Relaxed crystal structures

GaPSe2S2 (C2), relaxed in r2SCAN+rVV10:
{"group": "C2", "cell": {"a": 7.934, "b": 9.077, "c": 5.547, "beta": 133.97}, "sites": [["Ga", "2a", 0, 0, 0], ["P", "2b", 0, 0.2433, 0.5], ["S", "4c", 0.2223, 0.1262, 0.9403], ["Se", "4c", 0.2767, 0.8724, 0.5262]]}

GaPSe2S2 (C2), relaxed in HSEsol:
{"group": "C2", "cell": {"a": 7.995, "b": 8.95, "c": 5.557, "beta": 133.92}, "sites": [["Ga", "2a", 0, 0, 0], ["P", "2b", 0, 0.2443, 0.5], ["S", "4c", 0.2179, 0.126, 0.9361], ["Se", "4c", 0.2786, 0.8732, 0.5246]]}

GaPSe2S2 (P222), relaxed in HSEsol:
{"group": "P222", "cell": {"a": 5.747, "b": 6.037, "c": 9.948}, "sites": [["Ga", "1a", 0, 0, 0], ["Ga", "1f", 0.5, 0, 0.5], ["P", "1b", 0.5, 0, 0], ["P", "1h", 0.5, 0.5, 0.5], ["Se", "4u", 0.2847, 0.2734, 0.3784], ["S", "4u", 0.2778, 0.1893, 0.8863]]}

BiOS (Cmce), relaxed in r2SCAN+rVV10:
{"group": "Cmce", "cell": {"a": 12.944, "b": 5.807, "c": 5.782}, "sites": [["Bi", "8d", 0.1589, 0, 0], ["O", "8e", 0.25, 0.2389, 0.25], ["S", "8f", 0, 0.3749, 0.1267]]}

As2S5 (Fdd2), relaxed in r2SCAN+rVV10:
{"group": "Fdd2", "cell": {"a": 21.24, "b": 8.766, "c": 8.482}, "sites": [["As", "16b", 0.0817, 0.0156, 0.85], ["S", "8a", 0, 0, 0.0196], ["S", "16b", 0.159, 0.0162, 0.0338], ["S", "16b", 0.0758, 0.1764, 0.6794]]}
